Relaxed surfaces of Pd4YNi2 (Cmmm)

Miller indices refer to the conventional cell with roughly a = 4.0 Å, b = 25.6 Å, c = 4.0 Å. A slab's termination, or an adsorbate's site, needn't be the most stable one. Unless it was free, the lattice is the bulk crystal's, which may come from another functional.

A (171) slab (20 Ni, 40 Pd and 10 Y atoms, net moment 17 μB), relaxed in PBEsol:
70
Lattice="5.7022 0 0 -1.4309 16.0869 0 0 0 24.8549" pbc="T T F"
Y 2.868 0.011 7.681
Pd 0.009 0.031 7.794
Pd 0.002 13.619 7.768
Pd 2.853 13.558 7.777
Pd 1.419 2.512 7.853
Pd 4.287 2.515 7.854
Y 0.005 5.038 7.905
Pd 2.842 5.051 8.022
Ni 4.36 11.487 8.023
Ni 1.333 11.419 8.099
Pd 4.236 7.461 8.33
Pd 1.461 7.551 8.342
Ni -0.093 9.544 8.395
Ni 2.94 9.647 8.36
Pd 1.424 14.413 10.037
Pd 1.443 0.778 10.077
Pd 4.267 0.779 10.078
Pd -0.027 11.903 10.122
Pd 2.859 11.889 10.05
Y 4.271 14.406 10.053
Y 2.852 3.244 10.157
Pd 0.001 3.274 10.164
Ni 1.433 9.737 10.194
Ni 4.26 9.739 10.305
Pd 1.4 5.716 10.359
Pd 4.304 5.712 10.391
Ni -0.007 7.856 10.426
Ni 2.852 7.828 10.488
Pd 0.005 10.267 12.321
Pd 2.833 10.276 12.311
Y -0.005 1.55 12.45
Ni 1.407 8.125 12.357
Ni 4.29 8.111 12.363
Y 1.426 12.768 12.405
Pd 4.27 12.755 12.403
Pd -0.005 15.203 12.427
Pd 2.846 15.203 12.427
Pd 2.854 1.564 12.451
Pd 4.291 4.042 12.544
Pd 1.416 4.052 12.534
Ni 0.015 6.193 12.498
Ni 2.834 6.207 12.492
Ni 1.429 6.462 14.429
Ni 4.272 6.49 14.367
Ni 2.864 4.58 14.55
Pd 0.022 8.602 14.496
Pd 2.82 8.606 14.464
Pd 1.449 2.416 14.733
Ni -0.012 4.581 14.661
Pd 1.421 11.044 14.691
Y 4.272 11.074 14.698
Pd 4.265 2.43 14.805
Pd -0.022 13.541 14.778
Pd 2.857 13.539 14.777
Y 1.422 15.999 14.802
Pd 4.269 15.992 14.818
Ni 4.184 4.671 16.494
Ni 1.514 4.775 16.46
Pd -0.039 6.767 16.513
Pd 2.888 6.857 16.525
Ni 2.764 2.831 16.832
Ni 0.089 2.899 16.756
Pd 4.281 9.267 16.833
Y 1.417 9.28 16.95
Pd 0.003 11.806 17.001
Pd 2.836 11.803 17.001
Pd 1.419 0.699 17.086
Pd 4.271 0.761 17.078
Pd 1.413 14.287 17.061
Y 4.256 14.307 17.174

A (010) slab (4 Ni, 8 Pd and 2 Y atoms, net moment 3.8 μB), relaxed in PBEsol with the first 6 atoms held:
14
Lattice="4.0332 0 0 0 4.031 0 0 0 25.8779" pbc="T T F"
Y 0 0 11.718
Pd 2.017 2.015 11.739
Pd 2.017 0 13.779
Pd 0 2.015 13.791
Ni 0 0 15.377
Ni 2.017 2.015 15.37
Y 0 0 7.632
Pd 2.017 2.015 7.791
Pd 2.017 0 9.668
Pd 0 2.015 9.667
Ni 2.017 0 16.637
Ni 0 2.015 16.638
Pd 0 0 18.172
Pd 2.017 2.015 18.171

A (151) slab (20 Ni, 40 Pd and 10 Y atoms, net moment 17.1 μB), relaxed in PBEsol:
70
Lattice="5.7022 0 0 1.4217 14.4919 0 0 0 27.0938" pbc="T T F"
Ni 5.827 13.357 7.99
Y 2.858 8.728 8.201
Ni 2.742 13.272 8.164
Pd 5.691 8.766 8.314
Pd 1.381 11.194 8.286
Pd 4.318 11.3 8.294
Pd 1.431 6.213 8.496
Pd 4.264 6.207 8.497
Y 5.71 3.691 8.667
Pd 2.851 3.732 8.798
Pd 1.421 1.198 9.094
Pd 4.268 1.26 9.052
Ni 4.377 13.67 9.796
Ni 7.011 13.705 9.914
Ni 2.829 11.891 10.307
Ni 5.712 11.784 10.391
Pd 4.236 9.73 10.549
Pd 1.459 9.712 10.572
Pd 2.848 7.277 10.676
Y 5.696 7.25 10.665
Pd 1.407 4.792 10.938
Pd 4.29 4.791 10.94
Y 2.845 2.375 11.28
Pd 5.698 2.366 11.257
Pd 2.861 14.427 11.72
Pd 5.664 14.466 11.821
Ni 1.421 12.346 12.191
Ni 4.268 12.326 12.189
Ni 2.833 10.476 12.604
Ni 5.708 10.482 12.617
Pd 1.419 8.346 12.934
Pd 4.27 8.375 12.914
Y 2.838 5.882 13.166
Pd 5.701 5.891 13.172
Pd 1.422 3.506 13.547
Pd 4.273 3.506 13.547
Pd 2.845 1.121 13.921
Y 5.708 1.13 13.928
Pd 5.698 13.129 14.18
Pd 2.846 13.157 14.159
Ni 1.432 11.027 14.49
Ni 4.259 11.021 14.476
Ni 2.844 9.157 14.903
Ni 5.699 9.177 14.905
Pd 4.303 7.038 15.272
Pd 1.404 7.076 15.374
Pd 2.848 4.645 15.837
Y 5.7 4.636 15.814
Pd 1.437 2.219 16.156
Pd 4.256 2.221 16.154
Pd 1.417 14.226 16.418
Y 4.272 14.253 16.429
Pd 2.806 11.791 16.522
Pd 5.732 11.773 16.545
Ni 4.256 9.72 16.703
Ni 1.436 9.613 16.786
Ni 2.956 7.799 17.18
Ni 5.59 7.833 17.298
Pd 1.423 5.813 17.999
Pd 4.277 5.752 18.042
Pd 5.694 3.28 18.296
Y 2.835 3.321 18.426
Pd 1.412 0.799 18.597
Pd 4.281 0.804 18.597
Pd 5.65 10.203 18.799
Pd 2.884 10.31 18.808
Pd 4.276 12.737 18.78
Ni 1.523 8.232 18.93
Y 1.407 12.776 18.893
Ni 4.14 8.147 19.104

A (001) slab (12 Ni, 24 Pd and 6 Y atoms, net moment 9.8 μB), relaxed in PBEsol with the first 14 atoms held:
42
Lattice="4.031 0 0 -2.0155 12.6179 0 0 0 25.3829" pbc="T T F"
Pd 0 0 11.683
Pd 2.015 2.044 11.683
Pd 0 4.084 11.683
Ni 2.015 5.676 11.683
Ni 0 6.942 11.683
Pd 2.015 8.534 11.683
Pd 0 10.574 11.683
Pd 2.015 0 13.7
Y 0 2.024 13.7
Pd 2.015 4.097 13.7
Ni 0 5.683 13.7
Ni 2.015 6.935 13.7
Pd 0 8.521 13.7
Y 2.015 10.594 13.7
Pd 0 0 7.674
Pd 2.015 2.096 7.685
Pd 0 4.159 7.671
Pd 2.015 8.459 7.671
Pd 0 10.522 7.685
Ni 2.015 5.718 7.763
Ni 0 6.9 7.763
Pd 2.015 0 9.642
Y 0 2.022 9.605
Y 2.015 10.596 9.605
Pd 2.015 4.083 9.682
Ni 0 5.658 9.708
Ni 2.015 6.96 9.708
Pd 0 8.535 9.682
Ni 2.015 5.684 15.648
Ni 0 6.934 15.648
Pd 0 4.048 15.728
Pd 2.015 8.57 15.728
Pd 0 0 15.783
Pd 2.015 2.058 15.791
Pd 0 10.56 15.791
Pd 2.015 0 17.622
Pd 2.015 4.156 17.649
Pd 0 8.462 17.649
Ni 0 5.737 17.652
Ni 2.015 6.881 17.652
Y 0 2.103 17.81
Y 2.015 10.515 17.81

A (131) slab (16 Ni, 32 Pd and 8 Y atoms, net moment 14 μB), relaxed in PBEsol:
56
Lattice="5.7022 0 0 -1.4279 13.323 0 0 0 26.179" pbc="T T F"
Pd 1.405 7.095 7.886
Pd 4.309 7.09 7.88
Y 2.851 4.664 8.24
Pd 0.001 4.671 8.357
Ni 4.34 9.54 8.832
Ni 1.353 9.563 8.857
Pd 1.43 2.243 9.006
Pd 4.262 2.244 9.005
Y 4.273 13.152 9.589
Ni 2.854 8.017 9.761
Pd 1.426 13.209 9.76
Ni -0.008 7.972 9.852
Pd 1.45 5.998 10.38
Pd 4.244 5.991 10.381
Pd 2.851 10.83 10.426
Pd -0.016 10.856 10.472
Y -0.006 3.621 10.977
Pd 2.847 3.65 10.964
Ni 1.44 8.9 11.434
Ni 4.256 8.904 11.459
Pd 1.405 1.315 11.696
Pd 4.292 1.316 11.696
Ni 2.839 7.132 12.233
Ni 0.007 7.151 12.243
Pd 4.27 12.342 12.397
Y 1.424 12.362 12.463
Pd 1.425 5.117 12.957
Pd 4.275 5.135 12.967
Pd -0.003 10.018 13.212
Pd 2.846 10.037 13.222
Y 2.847 2.791 13.716
Pd 0.001 2.811 13.782
Ni 1.432 8.021 13.946
Ni 4.264 8.002 13.936
Pd 1.407 0.514 14.483
Pd 4.295 0.515 14.483
Ni 0.015 6.249 14.72
Ni 2.831 6.253 14.745
Pd 1.424 11.504 15.215
Y 4.277 11.532 15.202
Pd 4.287 4.298 15.707
Pd 1.421 4.323 15.753
Pd 0.027 9.163 15.798
Pd 2.821 9.156 15.799
Ni 4.28 7.181 16.327
Pd 2.846 1.944 16.419
Ni 1.417 7.136 16.418
Y -0.002 2.002 16.59
Pd 0.01 12.91 17.174
Pd 2.841 12.91 17.173
Ni -0.069 5.613 17.347
Ni 2.919 5.59 17.322
Pd 4.27 10.483 17.822
Y 1.42 10.49 17.939
Pd -0.038 8.063 18.299
Pd 2.866 8.059 18.293
